Relaxed structures from a DFT study of C on Si's site near the interface of SiO2 on the polar faces of 4H-SiC

They can include metastable forms and reference structures, such as a clean host or a free molecule. Learned potentials proposed many of the starting structures, and made any amorphous part.

A periodic cell (C183H16O126Si239, charge +1, net moment 1 μB), relaxed in HSE06:
564
Lattice="10.6704 11.089 0 -11.524 11.089 0 -0.8096 0.6209 25.9901" pbc="T T T"
C 4.039 4.641 0.524
C 3.619 15.711 0.517
C 2.729 18.71 0.638
C 0.919 5.285 0.686
C -4.961 6.86 0.714
C 6.15 6.865 0.721
C 3.15 7.61 0.65
C -2.844 9.038 0.716
C 8.264 9.029 0.719
C 7.512 12.116 0.749
C -6.601 12.727 0.665
C 4.494 12.694 0.667
C 0.531 16.387 0.734
C 1.874 2.381 0.772
C -1.112 3.041 0.796
C -1.944 6.064 0.805
C 0.165 8.289 0.816
C -5.807 9.819 0.793
C -8.791 10.56 0.773
C 2.301 10.552 0.776
C -0.692 11.207 0.785
C 10.412 11.202 0.779
C -3.588 12.159 0.758
C 1.442 13.465 0.775
C -1.537 14.151 0.81
C 6.583 14.966 0.791
C -2.349 17.159 0.821
C -0.253 19.378 0.818
C 5.28 9.756 0.871
C -4.548 15.021 0.883
Si 2.695 5.837 1.132
Si -7.909 13.988 1.242
Si 3.188 13.972 1.244
Si 2.315 16.935 1.18
Si -6.236 8.086 1.341
Si -4.082 10.339 1.282
Si 7.016 10.306 1.294
Si 5.293 16.212 1.303
Si 0.578 3.569 1.381
Si -2.384 4.314 1.396
Si -0.256 6.58 1.426
Si -3.266 7.325 1.355
Si 4.854 8.008 1.401
Si 1.878 8.813 1.354
Si -1.134 9.503 1.387
Si -7.075 11.045 1.373
Si 4.016 11.016 1.388
Si -10.076 11.749 1.391
Si 1.016 11.748 1.395
Si -4.957 13.284 1.39
Si 6.151 13.251 1.366
Si 0.163 14.669 1.397
Si -2.81 15.421 1.415
Si -5.851 16.278 1.366
Si -0.658 17.673 1.448
Si -3.672 18.412 1.358
Si 1.46 19.906 1.354
Si -1.549 20.589 1.387
Si 9.185 12.444 1.506
Si -1.91 12.462 1.514
C 2.508 5.772 3.018
C 2.319 16.923 3.132
C -3.24 7.325 3.237
C -6.23 8.074 3.224
C 1.902 8.795 3.239
C -4.079 10.336 3.2
C 7.013 10.288 3.211
C 6.153 13.224 3.249
C -7.908 14 3.168
C 3.187 13.964 3.171
C 5.289 16.194 3.202
C -3.637 18.413 3.245
C 1.474 19.893 3.241
C 0.586 3.591 3.259
C -2.381 4.352 3.267
C -0.256 6.568 3.281
C 4.858 7.833 3.344
C -1.108 9.524 3.267
C -7.07 11.043 3.251
C 4.033 10.976 3.266
C -10.06 11.759 3.268
C 1.032 11.751 3.273
C -1.937 12.487 3.347
C 9.155 12.464 3.34
C -4.962 13.297 3.271
C 0.179 14.697 3.274
C -2.813 15.458 3.285
C -5.946 16.401 3.329
C -0.648 17.66 3.3
C -1.526 20.612 3.269
Si 2.312 4.098 3.811
Si 1.462 7.08 3.84
Si -4.52 8.583 3.839
Si 1.909 15.205 3.828
Si 4.015 17.428 3.829
Si 0.193 1.882 3.924
Si -0.673 4.839 3.889
Si -3.674 5.596 3.857
Si -1.538 7.809 3.888
Si 6.628 8.557 3.877
Si 3.598 9.241 3.914
Si -7.496 9.31 3.872
Si 0.609 10.025 3.888
Si 8.72 10.741 3.913
Si -2.383 10.758 3.907
Si -5.37 11.543 3.876
Si 5.732 11.504 3.879
Si 2.753 12.241 3.87
Si -8.343 12.27 3.865
Si -0.226 12.984 3.932
Si -3.24 13.731 3.91
Si 7.856 13.716 3.896
Si -6.257 14.534 3.897
Si 4.873 14.468 3.85
Si -1.082 15.938 3.907
Si -4.061 16.72 3.9
Si 1.073 18.158 3.859
Si -1.925 18.898 3.9
Si 0.193 21.116 3.888
C 4.862 6.467 4.015
C 4.568 6.378 5.509
C 2.355 4.129 5.711
C -3.658 5.597 5.745
C 1.505 7.077 5.725
C -4.509 8.569 5.736
C 4.884 14.468 5.747
C 1.918 15.212 5.736
C 4.025 17.433 5.73
C 0.203 1.901 5.793
C -0.655 4.85 5.764
C -1.511 7.807 5.767
C 6.612 8.578 5.751
C -7.49 9.307 5.763
C 3.604 9.305 5.783
C 0.62 10.028 5.778
C -2.376 10.756 5.784
C 8.73 10.759 5.787
C -5.357 11.51 5.762
C 5.742 11.504 5.764
C -8.34 12.266 5.762
C 2.755 12.258 5.766
C -0.227 12.986 5.802
C -3.228 13.725 5.784
C 7.868 13.721 5.773
C -6.215 14.47 5.77
C -1.074 15.939 5.779
C -4.057 16.69 5.765
C 1.07 18.163 5.751
C -1.933 18.899 5.777
C 0.197 21.121 5.778
Si 2.787 5.851 6.297
Si -5.767 16.19 6.347
Si 0.641 3.634 6.374
Si -2.372 4.363 6.371
Si -0.215 6.577 6.363
Si -3.235 7.328 6.361
Si -6.213 8.068 6.373
Si 4.902 8.094 6.357
Si 1.902 8.8 6.397
Si -1.09 9.531 6.401
Si -4.084 10.278 6.4
Si 7.026 10.293 6.41
Si -7.062 11.027 6.397
Si 4.036 11.033 6.402
Si -10.042 11.759 6.406
Si 1.053 11.757 6.41
Si -1.945 12.483 6.393
Si 9.154 12.491 6.389
Si -4.936 13.222 6.39
Si 6.158 13.229 6.383
Si -7.915 13.979 6.396
Si 3.186 13.981 6.391
Si 0.219 14.715 6.388
Si -2.778 15.445 6.388
Si 5.301 16.201 6.362
Si 2.338 16.932 6.386
Si -0.634 17.668 6.38
Si -3.642 18.424 6.386
Si 1.483 19.888 6.394
Si -1.507 20.625 6.408
C 0.654 3.633 8.245
C -2.362 4.361 8.244
C 2.797 5.854 8.211
C -0.203 6.586 8.232
C -3.232 7.335 8.233
C 4.895 8.057 8.243
C -5.797 16.216 8.221
C 5.301 16.203 8.241
C -0.632 17.673 8.25
C -3.653 18.427 8.247
C -6.208 8.066 8.265
C -9.186 8.799 8.28
C 1.909 8.798 8.276
C -1.084 9.537 8.28
C -4.082 10.283 8.287
C 7.021 10.285 8.291
C -7.061 11.024 8.288
C 4.038 11.023 8.289
C -10.041 11.763 8.291
C 1.054 11.76 8.294
C -1.945 12.481 8.26
C 9.155 12.485 8.257
C -4.941 13.218 8.263
C 6.157 13.218 8.26
C -7.909 13.978 8.283
C 3.189 13.975 8.286
C 0.222 14.718 8.261
C -2.786 15.449 8.255
C 2.336 16.931 8.28
C -1.507 20.628 8.286
Si -1.051 3.112 8.845
Si -1.929 6.117 8.818
Si -4.527 14.95 8.829
Si 6.568 14.95 8.835
Si -2.351 17.206 8.832
Si 1.071 5.354 8.878
Si -4.93 6.833 8.888
Si -7.904 7.567 8.918
Si 3.197 7.57 8.899
Si 0.2 8.304 8.898
Si -2.799 9.048 8.903
Si -5.786 9.785 8.924
Si 5.314 9.788 8.917
Si -8.762 10.525 8.918
Si 2.334 10.526 8.917
Si -11.757 11.271 8.911
Si -0.662 11.267 8.911
Si -3.646 12.008 8.921
Si 7.453 12.015 8.921
Si -6.639 12.742 8.943
Si 4.46 12.744 8.945
Si -9.611 13.492 8.923
Si 1.487 13.491 8.929
Si -1.477 14.194 8.855
Si -7.482 15.701 8.902
Si 3.611 15.698 8.92
Si 0.632 16.436 8.916
Si -5.351 17.925 8.887
Si -0.222 19.393 8.906
Si -3.219 20.142 8.911
C -1.037 3.097 10.701
C -1.928 6.123 10.662
C -1.467 14.182 10.71
C -4.539 14.943 10.675
C 6.561 14.939 10.681
C -2.356 17.212 10.673
C 1.067 5.348 10.791
C -4.927 6.832 10.78
C -7.9 7.568 10.82
C 3.2 7.568 10.802
C 0.198 8.297 10.782
C -2.799 9.047 10.793
C -5.785 9.786 10.824
C 5.313 9.783 10.817
C -8.766 10.526 10.802
C 2.331 10.525 10.8
C -11.761 11.277 10.796
C -0.665 11.276 10.797
C -3.643 12.014 10.825
C 7.457 12.015 10.824
C -9.611 13.501 10.822
C 1.485 13.5 10.829
C -7.481 15.703 10.805
C 3.616 15.698 10.822
C 0.63 16.432 10.82
C -5.353 17.922 10.776
C -0.228 19.386 10.791
C -3.223 20.137 10.798
C -6.641 12.742 10.864
C 4.457 12.74 10.867
Si -2.36 4.357 11.086
Si -2.788 15.445 11.089
Si 0.611 3.627 11.445
Si -5.322 5.094 11.387
Si 2.772 5.846 11.442
Si -0.249 6.562 11.383
Si -3.21 7.3 11.383
Si -9.196 8.8 11.419
Si 1.901 8.8 11.41
Si -1.081 9.544 11.392
Si -4.074 10.281 11.44
Si 7.024 10.283 11.438
Si -10.048 11.767 11.406
Si 1.048 11.766 11.407
Si -4.916 13.256 11.448
Si -5.749 16.185 11.381
Si -0.679 17.651 11.399
Si -3.637 18.39 11.387
Si -1.505 20.635 11.396
Si -1.504 1.43 11.453
Si -6.192 8.061 11.464
Si 4.905 8.061 11.458
Si -7.072 11 11.48
Si 4.025 10.999 11.478
Si -1.934 12.515 11.456
Si 6.183 13.257 11.451
Si -7.92 13.994 11.494
Si 3.178 13.992 11.502
Si 0.181 14.711 11.459
Si 2.342 16.933 11.455
C -2.354 4.338 12.807
C -2.783 15.426 12.81
C -5.275 5.082 13.264
C 2.789 5.859 13.343
C -0.279 6.53 13.281
C -3.191 7.268 13.274
C -9.216 8.797 13.29
C 1.883 8.795 13.281
C -1.077 9.557 13.257
C -4.074 10.28 13.325
C 7.022 10.282 13.323
C -10.044 11.769 13.259
C 1.053 11.767 13.26
C -5.704 16.171 13.257
C -0.709 17.62 13.295
C -3.621 18.358 13.277
C -1.504 20.648 13.261
C -1.51 1.454 13.424
C 0.568 3.629 13.395
C -6.174 8.055 13.402
C 4.922 8.055 13.395
C -7.075 10.981 13.4
C 4.023 10.979 13.398
C -1.939 12.541 13.427
C -4.901 13.269 13.375
C 6.198 13.268 13.379
C 0.139 14.714 13.407
C 2.361 16.948 13.356
C -7.939 14.014 13.452
C 3.159 14.011 13.46
Si -0.899 4.793 13.833
Si -3.454 5.436 13.784
Si -1.496 7.812 13.835
Si -1.329 15.881 13.841
Si -3.884 16.525 13.785
Si -1.925 18.904 13.842
Si -2.737 2.883 13.868
Si -6.538 6.298 13.919
Si 4.558 6.298 13.912
Si 1.425 7.071 13.882
Si -10.475 10.048 13.88
Si 0.622 10.045 13.876
Si -2.364 10.773 13.926
Si 8.732 10.776 13.925
Si -3.166 13.97 13.87
Si 0.998 18.161 13.893
Si 0.228 1.876 13.986
Si 2.248 4.199 14.033
Si -4.428 8.525 13.955
Si 6.667 8.527 13.954
Si -7.538 9.215 14.032
Si 3.558 9.214 14.028
Si -5.352 11.52 13.963
Si 5.745 11.521 13.964
Si -8.36 12.239 13.957
Si 2.737 12.236 13.959
Si -0.2 12.961 13.991
Si -6.173 14.506 13.952
Si 4.925 14.505 13.958
Si 1.821 15.286 14.041
C -2.37 4.408 15.123
C -2.804 15.496 15.126
H 1.265 7.139 15.329
H 0.837 18.233 15.34
O -6.299 6.161 15.546
O 4.793 6.161 15.538
O -1.55 7.938 15.464
O -10.425 10.219 15.522
O 0.674 10.21 15.519
O -1.984 19.033 15.469
O 0.429 1.662 15.645
O 1.989 4.489 15.646
O -4.097 8.556 15.583
O 6.993 8.562 15.582
O -7.77 8.937 15.647
O 3.325 8.934 15.643
O -2.355 10.505 15.554
O 8.736 10.512 15.553
O -5.461 11.539 15.577
O 5.634 11.537 15.578
O -8.571 12.123 15.585
O 2.526 12.113 15.587
O 0.002 12.742 15.648
O -6.01 14.721 15.58
O 5.09 14.719 15.586
O 1.562 15.575 15.655
Si -2.601 8.995 16.119
Si -3.036 20.092 16.12
H -2.386 4.449 16.209
Si -9.995 11.637 16.213
Si 1.103 11.627 16.214
H -2.822 15.537 16.211
Si -6.342 16.003 16.51
Si 4.758 16.002 16.516
H -0.707 1.763 17.098
Si 2.396 5.134 17.086
O 2.438 6.748 17.077
Si -8.024 8.246 17.109
Si 3.071 8.244 17.105
Si -5.309 11.839 17.143
Si 5.787 11.836 17.145
H -1.13 12.853 17.089
Si 1.971 16.224 17.091
O 2.015 17.838 17.083
O -4.079 12.865 17.324
O 7.017 12.86 17.328
O -7.649 15.657 17.39
O 3.449 15.657 17.396
O -5.26 16.367 17.645
O -4.831 5.274 17.653
O -2.338 8.934 17.685
O -6.642 12.549 17.744
O 4.454 12.545 17.747
O -2.774 20.032 17.686
O -6.57 8.19 17.795
O 4.525 8.187 17.792
O -9.876 11.495 17.813
O 1.218 11.486 17.814
O -5.034 10.405 17.855
O 6.061 10.402 17.855
O -1.512 12.633 17.947
O -1.089 1.539 17.955
O -9.025 9.097 18.054
O 2.072 9.092 18.054
O 1.507 4.591 18.323
O 1.08 15.679 18.325
Si -2.922 13.246 18.383
Si 8.171 13.24 18.391
O -2.391 3.772 18.515
O -2.814 14.867 18.505
Si -5.523 9.071 18.635
Si 5.572 9.067 18.634
O -2.155 6.472 18.709
O -2.579 17.566 18.705
Si -2.709 7.981 18.93
Si -9.623 10.32 18.93
Si 1.474 10.314 18.933
Si -3.138 19.073 18.928
O -4.319 8.074 19.036
O -4.749 19.158 19.034
Si -6.977 13.308 19.14
Si 4.119 13.303 19.143
Si -5.229 5.035 19.246
Si -5.654 16.127 19.239
O -8.536 13.701 19.278
O 2.558 13.693 19.275
O -6.047 14.575 19.407
O 5.047 14.571 19.413
Si -2.412 5.068 19.487
Si -2.836 16.16 19.481
Si 1.881 3.715 19.649
Si 1.454 14.799 19.648
H -6.279 5.933 19.717
O 0.069 10.016 19.662
H -6.705 17.024 19.71
O -0.36 21.111 19.654
O 7.735 12.542 19.786
O -3.354 12.551 19.78
O -6.231 9.561 19.986
O 4.866 9.556 19.987
O -3.887 5.227 20.132
O -8.587 10.657 20.149
O -4.312 16.32 20.124
O 0.526 3.011 20.185
O 2.511 10.651 20.151
O 0.097 14.097 20.183
O -2.047 8.586 20.259
O -6.571 12.256 20.287
O 4.526 12.251 20.291
O -2.478 19.68 20.256
O -1.75 15.934 20.648
O -1.323 4.846 20.652
Si -7.041 10.766 20.663
Si 4.057 10.761 20.666
Si -1.01 9.684 20.815
Si -1.435 20.774 20.81
O 2.425 4.661 20.88
O 2.003 15.741 20.877
Si -0.52 3.592 21.289
O -1.859 10.968 21.31
O 9.242 10.969 21.313
Si -2.854 12.249 21.277
Si 8.242 12.244 21.283
Si -0.946 14.681 21.287
O -1.557 2.45 21.735
O -1.98 13.539 21.738
O 1.046 6.694 21.784
O 0.624 17.778 21.771
O -0.247 9.011 22.08
O -0.669 20.097 22.068
Si 1.645 5.239 22.183
O -6.582 10.678 22.217
O 4.516 10.669 22.219
O -4.178 12.025 22.206
O 6.923 12.01 22.221
Si 1.222 16.325 22.176
O 0.405 4.209 22.49
O -0.021 15.299 22.487
Si 0.176 7.629 22.774
Si -0.238 18.719 22.763
Si -5.48 11.531 23.058
Si 5.615 11.519 23.068
O -1.155 6.791 23.213
O -1.56 17.881 23.226
O 2.525 5.488 23.524
O 2.1 16.566 23.516
O 4.783 12.65 23.837
O -6.314 12.659 23.833
O -2.324 4.451 24.119
O 1.121 7.909 24.073
O -2.717 15.562 24.134
O 0.707 19.004 24.054
O -1.365 2.031 24.338
O -6.036 5.994 24.331
O -7.179 8.186 24.286
O 3.916 8.181 24.298
O -4.443 8.257 24.307
O 6.138 10.649 24.319
O -4.939 10.67 24.304
O -7.403 14.792 24.259
O 3.698 14.781 24.267
O -6.453 17.084 24.338
O -4.861 19.336 24.317
O -8.733 10.116 24.353
O 2.358 10.112 24.36
O -2.397 10.376 24.368
O -11.11 11.258 24.355
O -0.019 11.27 24.36
O -8.903 12.675 24.393
O 2.19 12.669 24.389
O -1.818 13.122 24.352
O -2.829 21.468 24.364
Si -1.558 5.866 24.466
Si -1.942 16.969 24.493
Si -7.849 16.264 24.621
Si 3.243 16.255 24.62
Si -5.798 7.516 24.836
Si 5.303 7.518 24.841
Si -8.673 8.562 24.777
Si 2.42 8.559 24.784
Si -7.446 13.29 24.765
Si 3.647 13.279 24.767
Si -3.801 9.682 24.85
Si 7.299 9.679 24.854
Si -9.609 11.325 24.92
Si 1.482 11.325 24.923
Si -1.488 11.636 24.912
Si 9.617 11.632 24.906
Si -2.336 3.113 25.064
Si -2.765 14.226 25.076
O -0.154 5.63 25.282
O -0.538 16.749 25.315
O -2.577 6.759 25.363
O 6.996 13.209 25.364
O -4.136 13.285 25.376
O -2.973 17.86 25.383
H 0.991 3.007 25.667
H -0.659 8.875 25.711
H -6.645 10.451 25.69
H 0.551 14.095 25.671
H 5.802 15.572 25.687
H -1.081 19.953 25.714
H 4.426 10.318 25.768
H -5.375 15.679 25.777
